Relaxed surfaces of Zr57O23 (P321)

Miller indices refer to the conventional cell with roughly a = 5.6 Å, c = 49.7 Å. A slab's termination, or an adsorbate's site, needn't be the most stable one. Unless it was free, the lattice is the bulk crystal's, which may come from another functional.

A (0001) slab (46 O and 114 Zr atoms), relaxed in r2SCAN:
160
Lattice="5.6331 0 0 0 9.7569 0 0 0 64.7499" pbc="T T F"
O 0.056 3.286 8.02
O 2.759 8.1 8.01
O 5.631 9.753 7.965
Zr 4.777 1.659 8.898
Zr 4.615 8.2 8.898
Zr 1.822 9.69 8.95
Zr 1.861 3.287 9.03
Zr 4.723 4.839 9.011
Zr 1.906 6.51 9.039
Zr 3.729 0.013 11.467
Zr 0.952 1.659 11.49
Zr 3.777 3.23 11.502
Zr 0.898 4.872 11.522
Zr 3.776 6.547 11.485
Zr 0.957 8.1 11.477
O 2.815 1.63 12.831
O 0 3.257 12.837
O 0.002 6.509 12.839
O 2.817 8.133 12.818
Zr 1.874 0.004 14.147
Zr 4.7 8.137 14.149
Zr 4.692 1.623 14.151
Zr 1.881 3.256 14.164
Zr 4.691 4.888 14.166
Zr 1.88 6.505 14.162
O 0 0.004 15.439
O 2.817 4.881 15.446
Zr 3.755 0.002 16.724
Zr 0.937 1.626 16.727
Zr 3.757 3.256 16.73
Zr 0.943 4.881 16.732
Zr 3.755 6.508 16.729
Zr 0.938 8.136 16.724
O 2.817 1.628 18.036
O 0 3.255 18.045
O 0 6.508 18.037
O 2.817 8.134 18.043
Zr 1.871 0.004 19.353
Zr 4.696 1.622 19.354
Zr 1.883 3.26 19.355
Zr 4.688 4.883 19.356
Zr 1.881 6.501 19.355
Zr 4.7 8.139 19.354
O 0 0.003 20.624
O 2.816 4.881 20.625
Zr 0.895 1.63 21.945
Zr 3.78 3.291 21.945
Zr 0.959 4.842 21.945
Zr 3.712 6.509 21.945
Zr 0.963 8.17 21.945
Zr 3.775 9.72 21.945
O 0 3.254 23.249
O 2.817 8.133 23.249
Zr 1.925 0.001 24.56
Zr 4.672 1.668 24.56
Zr 1.854 3.214 24.56
Zr 4.741 4.879 24.56
Zr 1.855 6.547 24.56
Zr 4.671 8.092 24.56
O 2.817 1.627 25.86
O 0 6.506 25.86
Zr 3.78 0.042 27.162
Zr 0.963 1.586 27.162
Zr 3.708 3.254 27.162
Zr 0.963 4.921 27.162
Zr 3.779 6.464 27.162
Zr 0.891 8.132 27.162
O 0 0.001 28.465
O 2.817 4.879 28.465
Zr 4.742 1.627 29.769
Zr 1.855 3.293 29.769
Zr 4.671 4.839 29.769
Zr 1.925 6.505 29.769
Zr 4.672 8.172 29.769
Zr 1.855 9.717 29.769
O 0 3.253 31.072
O 2.817 8.131 31.072
Zr 3.709 0 32.375
Zr 0.962 1.667 32.375
Zr 3.779 3.212 32.375
Zr 0.892 4.878 32.375
Zr 3.779 6.545 32.375
Zr 0.962 8.09 32.375
O 2.817 1.626 33.678
O 0 6.504 33.678
Zr 1.854 0.04 34.981
Zr 4.671 1.585 34.981
Zr 1.925 3.252 34.981
Zr 4.671 4.918 34.981
Zr 1.855 6.463 34.981
Zr 4.742 8.13 34.981
O 0 -0.001 36.285
O 2.817 4.878 36.284
Zr 0.891 1.625 37.588
Zr 3.779 3.293 37.588
Zr 0.963 4.836 37.588
Zr 3.708 6.503 37.588
Zr 0.963 8.171 37.588
Zr 3.78 9.715 37.588
O 0 3.251 38.89
O 2.817 8.129 38.89
Zr 1.925 -0.001 40.19
Zr 4.671 1.665 40.19
Zr 1.856 3.21 40.19
Zr 4.742 4.878 40.19
Zr 1.854 6.543 40.19
Zr 4.672 8.088 40.19
O 2.817 1.624 41.5
O 0 6.503 41.501
Zr 3.776 0.037 42.804
Zr 0.963 1.588 42.805
Zr 3.712 3.249 42.805
Zr 0.959 4.915 42.805
Zr 3.779 6.466 42.805
Zr 0.895 8.126 42.805
O 2.817 4.876 44.126
O 0 9.754 44.125
Zr 4.699 1.619 45.395
Zr 1.88 3.257 45.395
Zr 4.687 4.875 45.397
Zr 1.883 6.496 45.396
Zr 4.697 8.135 45.395
Zr 1.871 9.753 45.393
O 2.817 1.623 46.705
O 0 3.25 46.714
O 0 6.502 46.707
O 2.817 8.127 46.713
Zr 0.94 1.623 48.02
Zr 3.753 3.252 48.023
Zr 0.939 4.877 48.026
Zr 3.755 6.499 48.026
Zr 0.939 8.127 48.021
Zr 3.76 9.755 48.018
O 2.816 4.875 49.311
O 0 9.754 49.304
Zr 4.698 1.622 50.586
Zr 1.876 3.255 50.599
Zr 4.691 4.874 50.603
Zr 1.883 6.499 50.6
Zr 4.697 8.13 50.588
Zr 1.874 9.748 50.584
O 2.817 1.621 51.913
O 5.631 3.249 51.918
O 0 6.502 51.932
O 2.819 8.126 51.911
Zr 3.714 0.006 53.228
Zr 0.96 1.649 53.248
Zr 3.769 3.219 53.26
Zr 0.913 4.865 53.283
Zr 3.773 6.535 53.273
Zr 0.96 8.089 53.265
Zr 1.906 0.039 55.739
Zr 4.678 1.592 55.72
Zr 4.722 8.125 55.711
Zr 4.639 4.946 55.8
Zr 1.96 3.219 55.852
Zr 1.799 6.435 55.852
O 2.873 1.592 56.73
O 5.576 6.535 56.74
O 2.814 4.883 56.785

A (10-10) slab (69 O and 171 Zr atoms), relaxed in r2SCAN:
240
Lattice="5.6331 0 0 0 49.7488 0 0 0 28.0894" pbc="T T F"
Zr 3.906 4.176 7.625
O 0.024 18.349 7.595
Zr 4.003 19.63 7.628
Zr 1.799 22.304 7.638
Zr 3.947 24.865 7.646
O 0.011 26.155 7.588
Zr 1.666 27.442 7.625
Zr 3.876 30.088 7.638
O 5.609 33.965 7.618
Zr 3.882 35.161 7.645
Zr 3.922 45.575 7.622
Zr 1.703 1.445 7.728
O 0.043 5.343 7.749
Zr 1.807 6.522 7.688
Zr 3.855 9.404 7.674
O 5.619 10.568 7.719
Zr 1.721 11.776 7.673
Zr 3.869 14.521 7.659
Zr 1.733 17.063 7.666
Zr 1.716 32.732 7.674
Zr 1.8 38.025 7.656
O 0.029 39.187 7.716
Zr 3.891 40.351 7.669
Zr 1.828 43.234 7.69
O 0.058 44.406 7.748
Zr 1.706 48.307 7.731
O 0.147 0.001 8.077
Zr 1.072 19.686 9.038
O 2.948 20.982 9.035
Zr 4.595 27.487 9.036
O 2.718 28.788 9.038
Zr 0.975 35.332 9.038
O 2.856 36.599 9.047
Zr 0.973 3.95 9.144
O 2.835 7.961 9.072
Zr 0.958 9.22 9.142
O 2.769 13.157 9.068
Zr 0.975 24.866 9.138
Zr 0.98 40.539 9.144
O 2.858 41.79 9.071
Zr 0.986 45.8 9.145
O 2.711 0.001 9.21
Zr 4.624 1.529 9.163
Zr 4.714 6.709 9.151
Zr 4.635 11.897 9.17
Zr 0.874 14.454 9.199
Zr 4.709 17.063 9.159
Zr 4.806 22.268 9.205
Zr 0.86 30.079 9.205
Zr 4.68 32.655 9.155
Zr 4.7 37.842 9.151
Zr 4.732 43.041 9.152
Zr 4.629 48.218 9.165
Zr 1.95 22.256 10.738
Zr 3.71 30.053 10.741
Zr 3.807 4.048 10.818
O 0.022 5.347 10.793
Zr 1.897 6.651 10.783
Zr 3.753 9.256 10.795
O 5.621 10.56 10.805
Zr 1.854 11.866 10.781
Zr 3.724 14.47 10.755
O 5.588 15.753 10.815
Zr 1.79 17.058 10.838
Zr 3.755 19.633 10.755
O 0.089 23.562 10.806
Zr 3.879 24.863 10.828
Zr 1.906 27.437 10.753
O 5.564 31.36 10.817
Zr 1.76 32.673 10.832
Zr 3.694 35.245 10.771
Zr 1.892 37.869 10.774
O 0.023 39.189 10.792
Zr 3.77 40.476 10.783
Zr 1.911 43.096 10.787
O 0.034 44.402 10.791
Zr 3.815 45.698 10.816
O 5.578 -0.001 10.873
Zr 1.85 1.495 10.872
Zr 1.853 48.254 10.875
O 2.799 0.002 12.437
Zr 4.682 1.513 12.427
Zr 0.966 4.019 12.396
O 2.825 5.344 12.422
Zr 4.707 6.672 12.429
Zr 0.932 9.243 12.422
O 2.804 10.555 12.42
Zr 4.673 11.877 12.432
Zr 0.852 14.456 12.429
Zr 4.621 17.055 12.389
O 2.789 18.37 12.396
Zr 0.965 19.697 12.426
Zr 4.792 22.286 12.424
Zr 1.044 24.856 12.373
O 2.873 26.17 12.393
Zr 4.696 27.498 12.428
Zr 0.865 30.087 12.425
Zr 4.596 32.66 12.374
O 2.752 33.977 12.402
Zr 0.911 35.303 12.42
Zr 4.691 37.887 12.42
O 2.809 39.184 12.416
Zr 0.946 40.509 12.412
Zr 4.716 43.081 12.428
O 2.829 44.405 12.424
Zr 0.97 45.73 12.395
Zr 4.684 48.235 12.43
O 5.617 0 14.045
Zr 1.852 1.504 14.043
Zr 3.726 4.017 14.045
Zr 1.889 6.668 14.042
O 0.007 7.959 14.048
Zr 1.855 11.871 14.047
Zr 1.874 17.081 14.045
Zr 3.774 19.681 13.974
O 0.014 20.974 14.043
Zr 3.778 24.874 14.045
Zr 1.885 27.48 13.976
O 0.014 28.775 14.046
Zr 1.874 32.668 14.045
Zr 3.729 35.29 13.981
O 5.605 36.604 14.034
Zr 1.855 37.878 14.042
Zr 3.755 40.494 14.038
O 0.007 41.79 14.041
Zr 1.889 43.08 14.047
Zr 3.726 45.732 14.045
Zr 1.852 48.245 14.046
Zr 3.755 9.254 14.052
O 5.605 13.144 14.055
Zr 3.729 14.458 14.109
Zr 1.885 22.269 14.114
Zr 3.774 30.067 14.115
O 2.799 -0.002 15.652
Zr 4.684 1.513 15.659
Zr 0.97 4.019 15.694
O 2.829 5.344 15.665
Zr 4.716 6.668 15.662
Zr 0.946 9.24 15.677
O 2.809 10.565 15.673
Zr 4.691 11.862 15.67
Zr 0.911 14.446 15.669
O 2.752 15.772 15.688
Zr 4.596 17.089 15.715
Zr 0.865 19.662 15.664
Zr 4.696 22.251 15.661
O 2.873 23.579 15.696
Zr 1.044 24.893 15.716
Zr 4.792 27.463 15.665
Zr 0.965 30.051 15.663
O 2.789 31.379 15.693
Zr 4.621 32.694 15.7
Zr 0.852 35.293 15.66
Zr 4.673 37.872 15.658
O 2.804 39.194 15.669
Zr 0.932 40.506 15.668
Zr 4.707 43.077 15.661
O 2.825 44.405 15.667
Zr 0.966 45.73 15.693
Zr 4.682 48.236 15.662
O 5.578 0.001 17.216
Zr 1.853 1.495 17.214
Zr 1.85 48.254 17.217
Zr 3.815 4.05 17.273
O 0.034 5.347 17.298
Zr 1.911 6.653 17.303
Zr 3.77 9.272 17.307
O 0.023 10.559 17.297
Zr 1.892 11.879 17.315
Zr 3.694 14.503 17.319
Zr 1.76 17.076 17.258
O 5.564 18.389 17.273
Zr 3.71 19.696 17.348
Zr 1.906 22.311 17.336
Zr 3.879 24.886 17.261
O 0.089 26.187 17.283
Zr 3.755 30.116 17.334
Zr 1.79 32.691 17.252
O 5.588 33.996 17.275
Zr 3.724 35.279 17.335
Zr 1.854 37.883 17.308
O 5.621 39.189 17.284
Zr 3.753 40.492 17.294
Zr 1.897 43.098 17.307
O 0.022 44.402 17.297
Zr 3.807 45.701 17.272
Zr 1.95 27.493 17.352
O 2.711 -0.001 18.88
Zr 4.629 1.531 18.924
Zr 0.986 3.949 18.944
Zr 4.732 6.708 18.938
Zr 0.98 9.21 18.945
Zr 4.7 11.907 18.938
Zr 4.68 17.094 18.934
Zr 0.86 19.67 18.885
Zr 4.806 27.481 18.885
Zr 4.709 32.685 18.93
Zr 0.874 35.295 18.891
Zr 4.635 37.852 18.919
Zr 0.958 40.528 18.947
Zr 4.714 43.04 18.938
Zr 0.973 45.799 18.945
Zr 4.624 48.219 18.927
O 2.858 7.959 19.019
O 2.856 13.15 19.043
Zr 0.975 24.883 18.951
O 2.769 36.592 19.021
O 2.835 41.787 19.018
Zr 0.975 14.416 19.052
O 2.718 20.96 19.052
Zr 4.595 22.262 19.053
O 2.948 28.767 19.054
Zr 1.072 30.063 19.051
O 0.147 -0.001 20.013
O 0.058 5.343 20.341
O 0.043 44.406 20.341
Zr 1.706 1.441 20.358
Zr 1.828 6.515 20.399
Zr 3.891 9.398 20.42
O 0.029 10.561 20.373
Zr 1.8 11.724 20.433
Zr 3.882 14.588 20.444
Zr 1.716 17.016 20.416
Zr 3.947 24.884 20.443
Zr 1.733 32.686 20.424
Zr 3.869 35.228 20.431
Zr 1.721 37.972 20.417
O 5.619 39.181 20.371
Zr 3.855 40.345 20.416
Zr 1.807 43.227 20.402
Zr 1.703 48.304 20.361
Zr 3.922 4.174 20.467
O 5.609 15.784 20.471
Zr 3.876 19.661 20.451
Zr 1.666 22.306 20.464
O 0.011 23.594 20.501
Zr 1.799 27.445 20.452
Zr 4.003 30.119 20.461
O 0.024 31.4 20.494
Zr 3.906 45.572 20.464
